Relaxed surfaces of Sm2LaBa3Li3O9 (C2221)

Miller indices refer to the conventional cell with roughly a = 10.7 Å, b = 11.4 Å, c = 9.0 Å. A slab's termination, or an adsorbate's site, needn't be the most stable one. Unless it was free, the lattice is the bulk crystal's, which may come from another functional.

A (110) slab (12 Ba, 4 La, 12 Li, 36 O and 8 Sm atoms), relaxed in r2SCAN+rVV10:
72
Lattice="7.8748 0 0 0 9.0426 0 0 0 31.0294" pbc="T T F"
Li 3.995 6.635 8.04
O 5.944 6.76 8.542
Ba 0.79 7.067 8.491
O 3.294 5.075 8.738
O 3.183 8.146 8.685
La 5.284 0.02 8.969
Sm 5.499 4.542 9.114
O 7.669 0.455 9.283
Ba 2.191 2.839 9.331
O 7.723 3.959 9.401
O 5.009 2.319 9.52
Li 7.03 2.22 9.752
Li 6.383 6.847 10.544
Ba 3.237 6.709 11.011
O 0.468 6.796 11.112
O 5.595 5.247 11.209
O 5.59 8.463 11.217
Sm 0.083 0.057 11.523
Sm 7.781 4.508 11.674
O 2.173 3.843 11.801
O 2.26 0.623 12.001
Ba 4.603 2.017 12.14
O 7.395 2.237 12.087
Li 1.495 2.241 12.559
Li 0.913 6.811 13.128
Ba 5.701 7.03 13.621
O 2.944 6.815 13.742
O 0.201 5.234 13.849
O 0.138 8.404 13.826
La 2.524 4.488 14.122
Sm 2.359 9.016 14.261
O 4.65 0.568 14.542
O 4.767 3.731 14.555
O 1.938 2.225 14.699
Ba 7.051 2.133 14.795
Li 3.949 2.203 15.255
Li 3.381 6.724 15.774
Ba 0.279 6.654 16.235
O 5.392 6.746 16.331
O 2.68 5.09 16.487
O 2.563 8.253 16.475
Sm 4.971 4.495 16.768
La 4.806 9.009 16.907
O 7.129 0.713 17.181
O 7.192 3.882 17.204
O 4.386 2.294 17.288
Ba 1.629 2.509 17.408
Li 6.417 2.289 17.901
Li 5.835 6.762 18.47
Ba 2.727 6.538 18.889
O 7.81 6.758 18.942
O 5.069 5.144 19.028
O 5.157 8.364 19.229
Sm 7.424 9.029 19.355
Sm 7.247 4.578 19.506
O 1.735 0.726 19.82
O 1.74 3.941 19.812
O 6.862 2.274 19.917
Ba 4.093 2.188 20.019
Li 0.947 2.326 20.485
Li 0.3 6.741 21.277
O 2.321 6.84 21.509
O 7.482 8.48 21.628
O 7.535 4.977 21.747
Ba 5.139 7.361 21.698
Sm 1.831 0.02 21.915
La 2.045 4.541 22.06
O 4.036 0.553 22.292
O 4.146 3.625 22.344
O 1.386 2.239 22.487
Ba 6.54 2.546 22.538
Li 3.335 2.114 22.989

A (110) slab (18 Ba, 6 La, 18 Li, 54 O and 12 Sm atoms), relaxed in r2SCAN+rVV10 with the first 44 atoms held:
108
Lattice="7.8748 0 0 0 9.0426 0 0 0 38.8853" pbc="T T F"
O 4.733 3.824 14.594
O 1.914 2.225 14.684
Ba 7.044 2.288 14.803
Li 3.923 2.261 15.273
Li 3.406 6.782 15.756
Ba 0.286 6.809 16.226
O 5.416 6.747 16.346
O 2.597 8.345 16.435
O 2.673 5.219 16.517
La 4.887 0 16.825
Sm 4.902 4.521 16.84
O 7.18 0.688 17.214
O 7.136 3.845 17.181
O 4.373 2.296 17.319
Ba 1.604 2.261 17.438
Li 6.392 2.267 17.907
Li 5.863 6.775 18.4
Ba 2.721 6.755 18.836
O 7.836 6.782 18.971
O 5.087 5.197 19.093
O 5.117 8.354 19.139
Sm 7.317 4.521 19.429
Sm 7.343 0 19.457
O 1.668 3.833 19.746
O 1.698 0.676 19.792
O 6.824 2.261 19.915
Ba 4.064 2.233 20.049
Li 0.922 2.254 20.485
Li 0.393 6.789 20.978
Ba 5.181 6.782 21.448
O 2.412 6.817 21.566
O 7.48 5.21 21.671
O 7.523 8.367 21.704
Sm 1.883 0 22.045
La 1.898 4.521 22.061
O 4.112 0.697 22.369
O 1.369 2.225 22.54
O 4.188 3.824 22.45
Ba 6.499 2.288 22.659
Li 3.378 2.261 23.129
Li 2.861 6.782 23.612
Ba 7.616 6.809 24.082
O 4.871 6.747 24.202
O 2.052 8.345 24.291
Li 3.989 6.626 8.039
O 5.934 6.765 8.55
Ba 0.777 7.146 8.486
O 3.317 5.049 8.74
O 3.171 8.141 8.676
La 5.259 0.013 9.013
Sm 5.518 4.535 9.091
O 7.661 0.458 9.299
Ba 2.206 2.814 9.338
O 7.74 3.939 9.388
O 5.014 2.322 9.52
Li 7.03 2.214 9.737
Li 6.387 6.84 10.541
Ba 3.231 6.648 11.003
O 0.47 6.811 11.107
O 5.612 5.222 11.198
O 5.592 8.436 11.236
Sm 0.053 0.074 11.556
Sm 7.815 4.519 11.639
O 2.197 3.887 11.826
O 2.247 0.68 11.966
O 7.391 2.27 12.103
Ba 4.603 2.119 12.152
Li 1.494 2.276 12.566
Li 0.918 6.816 13.118
Ba 5.714 6.922 13.602
O 2.953 6.821 13.73
O 0.16 5.244 13.84
O 0.162 8.388 13.831
Sm 2.397 0.005 14.196
La 2.462 4.521 14.203
O 4.657 0.662 14.507
O 2.128 5.183 24.379
La 4.323 -0.001 24.683
Sm 4.388 4.527 24.689
O 6.625 0.723 25.045
O 6.623 3.866 25.054
O 3.832 2.299 25.155
Ba 1.071 2.4 25.283
Li 5.867 2.294 25.767
Li 5.291 6.798 26.319
Ba 2.182 6.641 26.733
O 7.269 6.792 26.783
O 4.538 5.201 26.92
O 4.587 8.408 27.059
Sm 6.845 9.04 27.246
Sm 6.732 4.595 27.33
O 1.192 3.915 27.649
O 1.173 0.701 27.687
O 6.315 2.29 27.779
Ba 3.554 2.126 27.882
Li 0.397 2.319 28.345
Li 7.629 6.735 29.148
O 1.771 6.843 29.365
Ba 4.579 7.335 29.547
O 6.92 8.46 29.497
O 6.999 4.979 29.586
Sm 1.267 0.014 29.794
La 1.526 4.534 29.873
O 3.468 0.528 30.145
O 3.614 3.62 30.21
O 0.85 2.244 30.336
Ba 6.008 2.624 30.399
Li 2.796 2.105 30.846
